Relaxed structures from a DFT study of interstitial O in amorphous InGaZnO4 of low density (5.53 g/cm³)

They can include metastable forms and reference structures, such as a clean host or a free molecule. Learned potentials proposed many of the starting structures, and made any amorphous part.

A periodic cell (Ga24In24O97Zn24, charge -2), relaxed in HSE06:
169
Lattice="13.1425 0 0 0 13.1425 0 0 0 13.1425" pbc="T T T"
O 3.707 0.007 0.09
Zn 5.43 4.44 0.131
O 11.3 1.157 0.332
Zn 7.602 2.106 0.298
Zn 10.116 7.073 0.265
O 11.979 7.415 0.345
O 5.429 10.75 0.392
O 3.626 5.112 0.626
O 11.362 4.321 0.748
Ga 8.409 9.665 0.987
Ga 6.621 12.092 0.952
Ga 2.325 8.337 1.078
In 11.729 9.921 1.084
O 0.813 12.962 1.143
O 4.161 7.893 1.172
O 7.051 8.382 1.214
O 2.623 10.152 1.157
Zn 2.311 3.633 1.255
In 12.891 5.706 1.294
Ga 5.396 9.259 1.505
Ga 12.259 0.353 1.648
O 6.199 5.499 1.563
O 9.991 8.909 1.613
O 8.069 11.28 1.61
In 9.563 4.124 1.803
O 9.131 6.189 1.775
Zn 3.917 0.597 1.902
Ga 4.489 6.21 2.007
O 11.484 11.823 2.015
O 8.232 2.379 2.133
O 3.555 2.432 2.249
Ga 7.36 6.787 2.176
O 5.888 0.054 2.274
O 1.451 7.249 2.316
In 1.53 11.395 2.34
O 0.068 9.689 2.518
O 0.937 4.313 2.555
O 12.146 1.607 3.028
O 11.976 6.788 3.078
O 5.622 9.961 3.183
In 10.054 7.79 3.346
O 3.287 12.443 3.312
O 3.573 5.203 3.362
Ga 0.224 8.058 3.43
In 6.92 1.628 3.504
O 5.308 7.107 3.487
Ga 3.951 3.405 3.698
O 10.305 3.961 3.728
O 8.002 7.496 3.764
In 5.27 11.822 3.949
O 0.533 12.193 3.949
In 10.377 1.895 4.129
Ga 1.632 5.159 4.099
In 11.778 11.385 4.093
O 5.665 3.186 4.224
In 0.116 2.767 4.309
O 10.79 9.596 4.318
Zn 11.426 5.391 4.531
Zn 6.106 8.665 4.562
O 2.386 3.419 4.798
Ga 4.059 6.651 4.809
O 6.004 0.401 4.859
O 10.703 13.005 4.876
O 8.533 1.573 5.007
O 0.007 4.699 5.027
O 2.233 6.576 5.072
In 2.201 12.907 5.072
O 0.19 8.347 5.238
O 10.347 6.888 5.316
Zn 8.373 6.688 5.543
O 4.409 8.27 5.735
O 0.919 1.316 5.762
O 11.597 2.353 5.827
Zn 6.087 4.319 5.818
O 5.223 10.937 5.809
Zn 8.996 12.861 5.879
In 11.439 8.629 6.011
O 2.26 11.181 6.028
O 3.6 1.223 6.085
O 4.846 5.65 6.147
O 7.779 11.503 6.095
O 7.21 8.141 6.245
Ga 5.431 1.364 6.29
O 7.975 4.946 6.289
Ga 2.302 2.467 6.414
Zn 8.335 2.905 6.381
Zn 1.495 7.56 6.548
In 12.017 0.389 6.623
O 12.25 11.403 6.619
In 3.701 9.942 6.84
O 6.43 2.76 6.886
Zn 8.056 9.771 6.909
Ga 6.205 11.655 7.207
In 5.601 7.231 7.285
O 9.894 9.398 7.338
Zn 0.876 10.832 7.324
Zn 11.591 3.216 7.565
O 10.042 13.058 7.647
O 5.926 0.264 7.672
O 1.91 9.124 7.732
O 9.507 3.148 7.946
O 2.221 3.278 7.971
O 11.966 8.087 7.952
Zn 10.766 11.189 8
O 1.4 6.633 8.304
In 8.218 4.995 8.397
O 4.403 11.285 8.365
O 12.255 1.435 8.459
O 12.41 4.587 8.528
O 4.606 8.576 8.474
O 7.087 10.587 8.477
Zn 1.238 4.777 8.712
Ga 10.254 8.096 8.651
O 6.568 6.179 8.755
O 9.86 6.272 8.774
O 1.217 11.805 8.957
In 9.571 1.378 9.074
Ga 0.148 7.671 9.111
Ga 5.911 0.879 9.371
O 5.067 2.552 9.627
Zn 3.097 2.711 9.643
Ga 11.336 5.453 9.7
In 2.826 8.632 9.705
In 5.632 9.948 9.728
O 11.422 10.735 9.713
O 7.667 0.857 9.83
In 3.103 12.115 9.812
Ga 0.151 1.228 9.952
O 9.547 8.795 10.135
O 2.018 1.156 10.224
O 7.761 4.051 10.249
O 0.803 8.949 10.292
Zn 5.538 6.717 10.374
O 12.297 6.829 10.423
O 2.197 4.296 10.526
O 3.624 6.964 10.519
O 4.873 13.075 10.539
In 0.178 11.025 10.617
Ga 6.039 3.599 10.754
O 6.523 8.364 10.819
O 3.89 10.147 10.818
O 10.494 4.45 10.941
O 12.778 2.72 11.03
O 10.028 1.444 11.056
Ga 10.325 10.229 11.172
O 12.872 13.065 11.217
Ga 8.226 8.145 11.279
Zn 8.349 0.009 11.411
O 5.409 5.13 11.466
Ga 8.814 4.777 11.579
O 1.988 11.662 11.658
O 9.687 11.864 11.685
Ga 1.049 3.559 11.775
Zn 11.09 13.119 11.94
In 2.74 5.955 12.014
O 8.778 6.549 12.03
Zn 13.046 7.949 11.955
Zn 5.132 0.837 12.242
O 11.978 10.001 12.195
In 11.065 2.904 12.309
O 8.978 9.375 12.416
In 1.699 0.415 12.467
O 5.932 2.688 12.46
O 1.751 7.749 12.614
Zn 3.593 10.99 12.69
O 7.042 0.266 12.835
O 0.94 5.064 12.819
O 1.841 2.416 12.947
O 8.854 3.565 12.966
